Relaxed structures from a DFT study of Co on Mo's site in free-standing monolayer 2H-MoSe2

They can include metastable forms and reference structures, such as a clean host or a free molecule. Learned potentials proposed many of the starting structures, and made any amorphous part.

A slab (CoMo35Se72, charge +1, net moment 2 μB), relaxed in rev-vdW-DF2:
108
Lattice="19.8217 0 0 -9.9108 17.1661 0 0 0 19" pbc="T T F"
Se 3.325 1.926 7.813
Se 6.618 1.909 7.827
Se 9.916 1.908 7.825
Se 13.22 1.906 7.827
Se 16.528 1.902 7.825
Se -1.643 4.777 7.816
Se 1.654 4.787 7.809
Se 4.965 4.776 7.827
Se 8.265 4.768 7.827
Se 11.567 4.766 7.827
Se 14.87 4.765 7.827
Se -3.305 7.629 7.829
Se 0 7.634 7.83
Se 3.307 7.631 7.827
Se 6.611 7.628 7.824
Se 9.914 7.625 7.827
Se 13.217 7.625 7.825
Se -4.962 10.494 7.828
Se -1.657 10.494 7.827
Se 1.649 10.492 7.827
Se 4.955 10.487 7.827
Se 8.257 10.478 7.827
Se 11.567 10.481 7.827
Se 3.299 13.349 7.829
Se 6.593 13.34 7.808
Se 9.906 13.323 7.812
Se -6.616 13.364 7.811
Se -3.315 13.358 7.833
Se -0.006 13.354 7.827
Se -4.97 16.215 7.811
Se -1.658 16.217 7.829
Se 1.652 16.214 7.828
Se 4.952 16.201 7.815
Se 0.019 1.87 7.908
Se 8.301 16.216 7.908
Se -8.393 16.29 7.96
Mo 3.342 0.04 9.5
Mo 6.594 0 9.501
Mo 9.91 0.004 9.5
Mo 13.223 -0.002 9.5
Co 19.695 0.075 9.5
Mo -1.655 2.89 9.5
Mo 1.718 2.909 9.5
Mo 4.969 2.868 9.501
Mo 8.268 2.861 9.501
Mo 11.568 2.858 9.5
Mo 14.874 2.857 9.5
Mo -3.298 5.716 9.5
Mo 0.004 5.719 9.5
Mo 3.304 5.723 9.501
Mo 6.614 5.725 9.501
Mo 9.916 5.719 9.501
Mo 13.22 5.719 9.5
Mo -1.655 8.585 9.501
Mo 1.655 8.585 9.5
Mo 4.96 8.581 9.5
Mo 8.26 8.576 9.5
Mo 11.567 8.576 9.5
Mo 14.862 8.582 9.501
Mo -3.311 11.446 9.5
Mo -0.004 11.447 9.5
Mo 3.304 11.441 9.5
Mo 6.606 11.444 9.5
Mo 9.912 11.429 9.5
Mo -6.614 11.456 9.5
Mo 8.252 14.224 9.5
Mo -4.98 14.32 9.5
Mo -1.657 14.311 9.5
Mo 1.648 14.307 9.5
Mo 4.96 14.303 9.499
Mo 11.546 14.252 9.5
Mo 6.581 17.155 9.499
Se -8.393 16.29 11.04
Se 0.018 1.87 11.092
Se 8.302 16.216 11.09
Se 3.325 1.926 11.188
Se 6.618 1.909 11.174
Se 9.917 1.908 11.176
Se 13.22 1.906 11.173
Se 16.528 1.901 11.175
Se -1.643 4.777 11.185
Se 1.654 4.787 11.192
Se 4.965 4.776 11.174
Se 8.265 4.768 11.174
Se 11.568 4.766 11.174
Se 14.87 4.765 11.174
Se -3.305 7.629 11.172
Se 0 7.634 11.171
Se 3.307 7.632 11.174
Se 6.611 7.628 11.176
Se 9.914 7.625 11.174
Se 13.217 7.625 11.176
Se -4.962 10.494 11.172
Se -1.657 10.494 11.174
Se 1.65 10.492 11.174
Se 4.955 10.487 11.173
Se 8.257 10.479 11.173
Se 11.567 10.481 11.174
Se 3.3 13.349 11.171
Se 6.593 13.341 11.191
Se 9.906 13.324 11.187
Se -6.616 13.364 11.189
Se -3.315 13.358 11.168
Se -0.006 13.355 11.174
Se -4.97 16.215 11.19
Se -1.658 16.217 11.172
Se 1.652 16.214 11.172
Se 4.952 16.201 11.184

A slab (CoMo35Se72, net moment 3 μB), relaxed in rev-vdW-DF2:
108
Lattice="19.8217 0 0 -9.9108 17.1661 0 0 0 19" pbc="T T F"
Se 3.314 1.913 7.824
Se 6.611 1.906 7.83
Se 9.911 1.907 7.826
Se 13.21 1.906 7.828
Se 16.509 1.913 7.822
Se -1.646 4.78 7.81
Se 1.647 4.779 7.811
Se 4.957 4.772 7.83
Se 8.259 4.768 7.829
Se 11.563 4.768 7.829
Se 14.865 4.773 7.829
Se -3.304 7.63 7.828
Se 0 7.632 7.831
Se 3.304 7.63 7.828
Se 6.607 7.629 7.827
Se 9.911 7.629 7.829
Se 13.215 7.63 7.826
Se -4.955 10.49 7.828
Se -1.651 10.491 7.827
Se 1.651 10.49 7.827
Se 4.955 10.489 7.828
Se 8.256 10.487 7.829
Se 11.566 10.487 7.829
Se -3.301 13.35 7.831
Se 3.301 13.349 7.83
Se 6.596 13.35 7.81
Se 9.912 13.34 7.822
Se -6.595 13.35 7.811
Se 0 13.351 7.826
Se -4.949 16.203 7.811
Se -1.651 16.212 7.828
Se 1.651 16.212 7.827
Se 4.948 16.202 7.809
Se 0 1.841 7.931
Se -8.316 16.246 7.93
Se 8.317 16.246 7.93
Co 0.002 -0.001 9.501
Mo 3.364 0.015 9.502
Mo 9.911 0.001 9.5
Mo 16.456 0.014 9.499
Mo 1.696 2.906 9.501
Mo 4.963 2.865 9.502
Mo 8.262 2.859 9.501
Mo 11.56 2.859 9.5
Mo 14.859 2.865 9.5
Mo 18.126 2.908 9.5
Mo -3.296 5.723 9.5
Mo 0 5.719 9.501
Mo 3.297 5.723 9.501
Mo 6.607 5.725 9.501
Mo 9.911 5.722 9.501
Mo 13.215 5.725 9.5
Mo -4.956 8.583 9.5
Mo -1.653 8.585 9.5
Mo 1.654 8.585 9.501
Mo 4.956 8.583 9.501
Mo 8.257 8.581 9.501
Mo 11.565 8.581 9.5
Mo -6.603 11.45 9.501
Mo -3.302 11.441 9.501
Mo 0 11.444 9.5
Mo 3.303 11.441 9.5
Mo 6.603 11.45 9.5
Mo 9.911 11.436 9.5
Mo 8.242 14.244 9.5
Mo 11.58 14.245 9.501
Mo -4.958 14.306 9.501
Mo -1.649 14.305 9.5
Mo 1.649 14.305 9.5
Mo 4.958 14.307 9.499
Mo -3.306 17.159 9.501
Mo 3.307 17.159 9.499
Se -0.001 1.84 11.07
Se -8.317 16.246 11.071
Se 8.317 16.246 11.069
Se 3.314 1.913 11.18
Se 6.612 1.906 11.173
Se 9.911 1.907 11.174
Se 13.211 1.906 11.171
Se 16.508 1.912 11.177
Se -1.647 4.78 11.191
Se 1.647 4.779 11.191
Se 4.957 4.773 11.173
Se 8.259 4.768 11.173
Se 11.563 4.768 11.172
Se 14.865 4.772 11.171
Se -3.304 7.63 11.173
Se 0 7.633 11.17
Se 3.304 7.63 11.173
Se 6.607 7.63 11.175
Se 9.911 7.629 11.172
Se 13.215 7.629 11.174
Se -4.955 10.49 11.173
Se -1.651 10.491 11.174
Se 1.651 10.491 11.174
Se 4.955 10.49 11.173
Se 8.256 10.488 11.172
Se 11.566 10.487 11.172
Se -3.3 13.35 11.17
Se 3.301 13.35 11.169
Se 9.911 13.34 11.179
Se -6.595 13.35 11.191
Se 0 13.351 11.174
Se 6.595 13.35 11.19
Se -4.948 16.202 11.191
Se -1.651 16.212 11.173
Se 1.651 16.212 11.172
Se 4.948 16.202 11.19

A slab (CoMo35Se72, charge -1, net moment 4 μB), relaxed in rev-vdW-DF2:
108
Lattice="19.8217 0 0 -9.9108 17.1661 0 0 0 19" pbc="T T F"
Se 3.32 1.917 7.826
Se 6.616 1.907 7.83
Se 9.916 1.906 7.828
Se 13.218 1.903 7.829
Se 16.526 1.896 7.831
Se -1.642 4.776 7.814
Se 1.652 4.78 7.813
Se 4.959 4.776 7.83
Se 8.263 4.771 7.83
Se 11.568 4.769 7.829
Se 14.873 4.766 7.83
Se -3.302 7.63 7.828
Se 0 7.632 7.829
Se 3.302 7.632 7.827
Se 6.608 7.634 7.828
Se 9.914 7.634 7.829
Se 13.218 7.631 7.827
Se -4.955 10.492 7.828
Se -1.653 10.49 7.826
Se 1.647 10.489 7.826
Se 4.948 10.488 7.826
Se 8.256 10.496 7.829
Se 11.564 10.498 7.83
Se -0.004 13.348 7.826
Se 3.292 13.345 7.828
Se 6.586 13.342 7.816
Se -6.597 13.357 7.814
Se -3.301 13.35 7.829
Se 9.905 13.363 7.83
Se -4.946 16.207 7.813
Se -1.651 16.211 7.827
Se 1.645 16.207 7.826
Se 4.936 16.198 7.815
Se 0.015 1.86 7.898
Se -8.293 16.249 7.898
Se 8.257 16.212 7.875
Mo 3.364 0.016 9.5
Co 0.135 0.077 9.5
Mo -1.67 2.899 9.5
Mo 1.696 2.906 9.5
Mo 4.969 2.869 9.5
Mo 8.267 2.861 9.5
Mo 11.567 2.859 9.5
Mo 14.869 2.858 9.5
Mo -3.292 5.723 9.5
Mo 0.003 5.724 9.5
Mo 3.299 5.729 9.5
Mo 6.611 5.729 9.5
Mo 9.916 5.725 9.5
Mo 13.221 5.725 9.5
Mo -4.953 8.585 9.5
Mo -1.653 8.586 9.5
Mo 1.651 8.586 9.5
Mo 4.952 8.584 9.5
Mo 8.259 8.588 9.5
Mo 11.568 8.587 9.5
Mo -3.302 11.442 9.5
Mo -0.004 11.442 9.5
Mo 3.295 11.439 9.5
Mo 6.592 11.441 9.5
Mo 9.91 11.448 9.5
Mo -6.601 11.454 9.5
Mo -8.238 14.271 9.5
Mo -4.952 14.307 9.5
Mo -1.65 14.304 9.5
Mo 1.643 14.301 9.499
Mo 4.941 14.297 9.499
Mo 8.223 14.262 9.5
Mo -3.3 17.159 9.5
Mo -0.001 17.164 9.5
Mo 3.293 17.155 9.499
Mo 6.551 17.155 9.5
Se 0.014 1.86 11.102
Se -8.294 16.249 11.102
Se 8.257 16.212 11.124
Se 3.32 1.917 11.174
Se 6.616 1.907 11.17
Se 9.916 1.906 11.171
Se 13.218 1.903 11.17
Se 16.526 1.896 11.168
Se -1.642 4.776 11.186
Se 1.652 4.78 11.187
Se 4.959 4.776 11.17
Se 8.263 4.771 11.17
Se 11.569 4.769 11.17
Se 14.873 4.766 11.169
Se -3.302 7.63 11.171
Se 0 7.633 11.17
Se 3.302 7.632 11.173
Se 6.609 7.635 11.171
Se 9.914 7.634 11.17
Se 13.218 7.631 11.172
Se -4.955 10.492 11.171
Se -1.653 10.49 11.174
Se 1.647 10.489 11.174
Se 4.948 10.488 11.174
Se 8.256 10.496 11.17
Se 11.564 10.498 11.169
Se -0.004 13.348 11.174
Se 3.292 13.345 11.171
Se 6.586 13.342 11.183
Se -6.597 13.357 11.185
Se -3.301 13.35 11.17
Se 9.905 13.363 11.169
Se -4.946 16.207 11.187
Se -1.651 16.21 11.173
Se 1.646 16.207 11.173
Se 4.936 16.198 11.184

A slab (CoMo35Se72, charge -2, net moment 5 μB), relaxed in rev-vdW-DF2:
108
Lattice="19.8217 0 0 -9.9108 17.1661 0 0 0 19" pbc="T T F"
Se 3.291 1.901 7.833
Se 6.603 1.902 7.828
Se 9.911 1.903 7.829
Se 13.219 1.901 7.831
Se 16.53 1.899 7.836
Se -1.649 4.784 7.817
Se 1.648 4.785 7.816
Se 4.949 4.768 7.828
Se 8.256 4.767 7.829
Se 11.565 4.766 7.83
Se 14.873 4.767 7.83
Se -3.301 7.635 7.825
Se 0 7.638 7.826
Se 3.3 7.636 7.825
Se 6.604 7.632 7.828
Se 9.911 7.633 7.83
Se 13.217 7.631 7.829
Se -4.949 10.491 7.825
Se -1.649 10.492 7.824
Se 1.649 10.493 7.825
Se 4.949 10.491 7.826
Se 8.256 10.497 7.831
Se 11.565 10.497 7.83
Se -6.593 13.346 7.818
Se -3.297 13.347 7.827
Se 0 13.348 7.825
Se 3.297 13.348 7.829
Se 6.592 13.347 7.82
Se 9.91 13.365 7.835
Se -4.944 16.201 7.816
Se -1.649 16.206 7.825
Se 1.649 16.206 7.827
Se 4.944 16.202 7.82
Se 0 1.91 7.856
Se -8.259 16.211 7.857
Se 8.256 16.212 7.86
Co -0.001 0.001 9.5
Mo -1.666 2.906 9.5
Mo 1.666 2.908 9.498
Mo 4.953 2.86 9.497
Mo 8.258 2.857 9.498
Mo 11.563 2.857 9.499
Mo 14.868 2.86 9.5
Mo -3.297 5.737 9.499
Mo 0 5.736 9.498
Mo 3.297 5.737 9.498
Mo 6.603 5.724 9.498
Mo 9.911 5.722 9.499
Mo 13.218 5.724 9.499
Mo -4.95 8.586 9.498
Mo -1.651 8.591 9.498
Mo 1.65 8.591 9.499
Mo 4.95 8.587 9.499
Mo 8.256 8.586 9.499
Mo 11.566 8.586 9.499
Mo -6.591 11.442 9.499
Mo -3.297 11.441 9.498
Mo 0 11.444 9.499
Mo 3.297 11.441 9.5
Mo 6.591 11.442 9.501
Mo 9.91 11.447 9.5
Mo -8.228 14.269 9.5
Mo -4.944 14.299 9.499
Mo -1.646 14.3 9.499
Mo 1.646 14.3 9.5
Mo 4.944 14.299 9.502
Mo 8.229 14.27 9.502
Mo -6.561 17.156 9.498
Mo -3.295 17.153 9.498
Mo 0 17.16 9.499
Mo 3.294 17.153 9.501
Mo 6.56 17.156 9.503
Se 0 1.912 11.143
Se -8.257 16.212 11.142
Se 8.258 16.212 11.145
Se 3.292 1.901 11.162
Se 6.603 1.902 11.167
Se 9.91 1.904 11.169
Se 13.218 1.902 11.17
Se 16.53 1.901 11.166
Se -1.648 4.785 11.181
Se 1.649 4.785 11.18
Se 4.949 4.767 11.167
Se 8.256 4.767 11.167
Se 11.565 4.767 11.168
Se 14.873 4.768 11.169
Se -3.3 7.635 11.172
Se 0 7.638 11.17
Se 3.3 7.635 11.172
Se 6.604 7.631 11.169
Se 9.911 7.632 11.168
Se 13.217 7.632 11.169
Se -4.949 10.49 11.172
Se -1.649 10.492 11.173
Se 1.648 10.492 11.173
Se 4.948 10.49 11.174
Se 8.256 10.496 11.169
Se 11.566 10.496 11.169
Se -6.592 13.346 11.181
Se -3.297 13.347 11.171
Se -0.001 13.348 11.173
Se 3.296 13.347 11.173
Se 6.593 13.346 11.183
Se 9.912 13.364 11.167
Se -4.944 16.202 11.18
Se -1.65 16.207 11.172
Se 1.647 16.206 11.174
Se 4.942 16.202 11.184
